Relaxed crystal structures

CaAl12O19 (P63/mmc), relaxed in r2SCAN:
{"group": "P6_3/mmc", "cell": {"a": 5.562, "c": 21.819}, "sites": [["Ca", "2c", "1/3", "2/3", 0.25], ["Al", "2a", 0, 0, 0], ["Al", "2b", 0, 0, 0.25], ["Al", "4f", "1/3", "2/3", 0.5283], ["Al", "4f", "1/3", "2/3", 0.6912], ["Al", "12k", 0.1683, 0.3366, 0.1095], ["O", "4e", 0, 0, 0.1501], ["O", "4f", "1/3", "2/3", 0.0546], ["O", "6h", 0.8184, 0.6368, 0.25], ["O", "12k", 0.155, 0.31, 0.5523], ["O", "12k", 0.4966, 0.9932, 0.1494]]}

CaPbAl4O8 (Imm2), relaxed in r2SCAN:
{"group": "Imm2", "cell": {"a": 8.011, "b": 8.964, "c": 5.009}, "sites": [["Ca", "2a", 0, 0, 0], ["Pb", "2b", 0, 0.5, 0.4951], ["Al", "8e", 0.2076, 0.1674, 0.477], ["O", "4c", 0.3006, 0, 0.3603], ["O", "4d", 0, 0.1657, 0.3722], ["O", "8e", 0.2073, 0.1729, 0.8279]]}

CaPbAl4O8 (P21), relaxed in r2SCAN:
{"group": "P2_1", "cell": {"a": 8.45, "b": 8.777, "c": 5.115, "beta": 94.15}, "sites": [["Ca", "2a", 0.4626, 0, 0.2668], ["Pb", "2a", 0.0078, 0.9953, 0.2066], ["Al", "2a", 0.1893, 0.8421, 0.7239], ["Al", "2a", 0.7893, 0.8466, 0.7164], ["Al", "2a", 0.6966, 0.6805, 0.2121], ["Al", "2a", 0.6786, 0.1766, 0.7855], ["O", "2a", 0.2853, 0.182, 0.444], ["O", "2a", 0.719, 0.3241, 0.5692], ["O", "2a", 0.3327, 0.5017, 0.3792], ["O", "2a", 0.2706, 0.9966, 0.9057], ["O", "2a", 0.1873, 0.3168, 0.9397], ["O", "2a", 0.192, 0.6802, 0.9279], ["O", "2a", 0.4964, 0.2277, 0.9038], ["O", "2a", 0.9862, 0.8864, 0.6391]]}

Ca6Al7O16 (I-43d), relaxed in r2SCAN:
{"group": "I-43d", "cell": {"a": 11.996}, "sites": [["Ca", "24d", 0.1119, 0, 0.25], ["Al", "12a", 0.375, 0, 0.25], ["Al", "16c", 0.233, 0.233, 0.233], ["O", "16c", 0.0661, 0.0661, 0.0661], ["O", "48e", 0.0353, 0.0558, 0.65]]}

Ca3ZnAl4O10 (Pca21), relaxed in r2SCAN:
{"group": "Pca2_1", "cell": {"a": 16.749, "b": 5.124, "c": 10.688}, "sites": [["Ca", "4a", 0.1059, 0.2094, 0], ["Ca", "4a", 0.1096, 0.2089, 0.3517], ["Ca", "4a", 0.2087, 0.2294, 0.6612], ["Zn", "4a", 0.0797, 0.6485, 0.5221], ["Al", "4a", 0.0302, 0.1361, 0.6748], ["Al", "4a", 0.0754, 0.6338, 0.8207], ["Al", "4a", 0.1646, 0.764, 0.1718], ["Al", "4a", 0.248, 0.7038, 0.9209], ["O", "4a", 0.0045, 0.5098, 0.9235], ["O", "4a", 0.0579, 0.4666, 0.6806], ["O", "4a", 0.0716, 0.9293, 0.1721], ["O", "4a", 0.0719, 0.9749, 0.8078], ["O", "4a", 0.0851, 0.0151, 0.5471], ["O", "4a", 0.1656, 0.4272, 0.1715], ["O", "4a", 0.1697, 0.5087, 0.8622], ["O", "4a", 0.181, 0.4854, 0.4799], ["O", "4a", 0.212, 0.9115, 0.0408], ["O", "4a", 0.2143, 0.9076, 0.301]]}

SrCaAl4O8 (Imm2), relaxed in r2SCAN:
{"group": "Imm2", "cell": {"a": 7.99, "b": 8.928, "c": 4.985}, "sites": [["Sr", "2a", 0, 0, 0], ["Ca", "2b", 0, 0.5, 0.4485], ["Al", "8e", 0.2084, 0.3336, 0.9738], ["O", "4c", 0.1969, 0, 0.5865], ["O", "4d", 0, 0.3309, 0.0776], ["O", "8e", 0.2127, 0.3308, 0.6204]]}

SrCaAl4O8 (P21), relaxed in r2SCAN:
{"group": "P2_1", "cell": {"a": 8.416, "b": 8.712, "c": 5.111, "beta": 94.64}, "sites": [["Ca", "2a", 0.4669, 0, 0.2687], ["Sr", "2a", 0.0299, 1.0024, 0.1978], ["Al", "2a", 0.1906, 0.842, 0.7233], ["Al", "2a", 0.7965, 0.8497, 0.7191], ["Al", "2a", 0.7031, 0.6815, 0.2129], ["Al", "2a", 0.6785, 0.1777, 0.7884], ["O", "2a", 0.2676, 0.1774, 0.4415], ["O", "2a", 0.7247, 0.3272, 0.576], ["O", "2a", 0.3357, 0.5001, 0.3732], ["O", "2a", 0.2724, 0.9958, 0.9137], ["O", "2a", 0.1756, 0.3084, 0.9429], ["O", "2a", 0.1935, 0.6785, 0.9232], ["O", "2a", 0.4926, 0.2346, 0.888], ["O", "2a", 0.991, 0.8995, 0.6467]]}
